Relaxed structures from a DFT study of gaseous InH3(py); name: trihydrido(pyridine)indium

They can include metastable forms and fragments. An ion may have rearranged or come apart. Learned potentials proposed many of the starting structures.

The neutral form of InH3(py) (5 C, 8 H, 1 In and 1 N atoms, singlet), relaxed in ωB97X-D3(BJ):
15
pbc="F F F"
In 0.098 1.816 -2.177
H -1.1 1.056 -3.178
H 1.776 1.55 -2.544
H -0.367 3.24 -1.299
C -1.029 0.314 0.449
C -1.128 -0.566 1.522
C -0.085 -1.467 1.743
C 1.014 -1.451 0.886
C 1.028 -0.535 -0.163
N 0.026 0.324 -0.371
H -1.815 1.043 0.23
H -2.006 -0.542 2.17
H -0.13 -2.174 2.576
H 1.854 -2.136 1.023
H 1.864 -0.473 -0.866

The cation of InH3(py) (5 C, 8 H, 1 In and 1 N atoms, charge +1, doublet), relaxed in ωB97X-D3(BJ):
15
pbc="F F F"
In -1.03 -3.624 -2.711
H -0.461 -1.03 -0.706
H 0.475 -4.049 -3.481
H -0.937 -2.225 -1.565
C -1.166 0.376 0.613
C -0.854 1.463 1.411
C 0.467 1.917 1.442
C 1.445 1.276 0.676
C 1.077 0.194 -0.105
N -0.202 -0.216 -0.111
H -2.169 -0.048 0.525
H -1.637 1.945 2
H 0.736 2.775 2.066
H 2.484 1.612 0.682
H 1.771 -0.366 -0.735

The anion of InH3(py) (5 C, 8 H, 1 In and 1 N atoms, charge -1, doublet), relaxed in ωB97X-D3(BJ):
15
pbc="F F F"
In -0.089 1.707 -2.101
H -0.774 0.768 -3.431
H 1.593 2.162 -2.378
H -1.14 3.002 -1.528
C -0.952 0.381 0.614
C -0.952 -0.489 1.674
C 0.061 -1.493 1.795
C 1.044 -1.507 0.757
C 0.987 -0.605 -0.276
N 0 0.361 -0.391
H -1.72 1.154 0.514
H -1.743 -0.397 2.426
H 0.083 -2.201 2.626
H 1.862 -2.236 0.769
H 1.739 -0.606 -1.07

The neutral form of InH2(py) (5 C, 7 H, 1 In and 1 N atoms, doublet), relaxed in ωB97X-D3(BJ):
14
pbc="F F F"
In -0.499 2.879 -0.995
H 0.489 2.662 -2.432
H 0.173 3.607 0.456
C -0.232 0.38 1.071
C -0.091 -0.916 1.56
C 0.109 -1.954 0.65
C 0.158 -1.657 -0.712
C 0.008 -0.332 -1.111
N -0.184 0.659 -0.235
H -0.382 1.234 1.738
H -0.134 -1.102 2.635
H 0.225 -2.984 0.999
H 0.314 -2.438 -1.46
H 0.046 -0.039 -2.164

The cation of InH2(py) (5 C, 7 H, 1 In and 1 N atoms, charge +1, singlet), relaxed in ωB97X-D3(BJ):
14
pbc="F F F"
In -0.037 2.778 -0.906
H 0.119 2.671 -2.577
H -0.203 3.673 0.508
C -0.117 0.391 1.091
C -0.104 -0.915 1.559
C 0.027 -1.956 0.638
C 0.138 -1.655 -0.721
C 0.116 -0.325 -1.113
N -0.009 0.676 -0.221
H -0.217 1.242 1.772
H -0.194 -1.109 2.63
H 0.042 -2.995 0.977
H 0.24 -2.441 -1.472
H 0.199 -0.037 -2.165

The anion of InH2(py) (5 C, 7 H, 1 In and 1 N atoms, charge -1, singlet), relaxed in ωB97X-D3(BJ):
14
pbc="F F F"
In -3.127 -1.679 2.717
H -1.356 -2.105 2.207
H -3.138 -0.158 1.59
C 1.072 1.406 -1.543
C -0.15 1.289 -0.877
C -0.339 0.219 0
C 0.712 -0.684 0.165
C 1.893 -0.475 -0.549
N 2.083 0.548 -1.391
H 1.247 2.239 -2.236
H -0.942 2.025 -1.042
H -1.279 0.074 0.553
H 0.588 -1.531 0.846
H 2.736 -1.168 -0.44
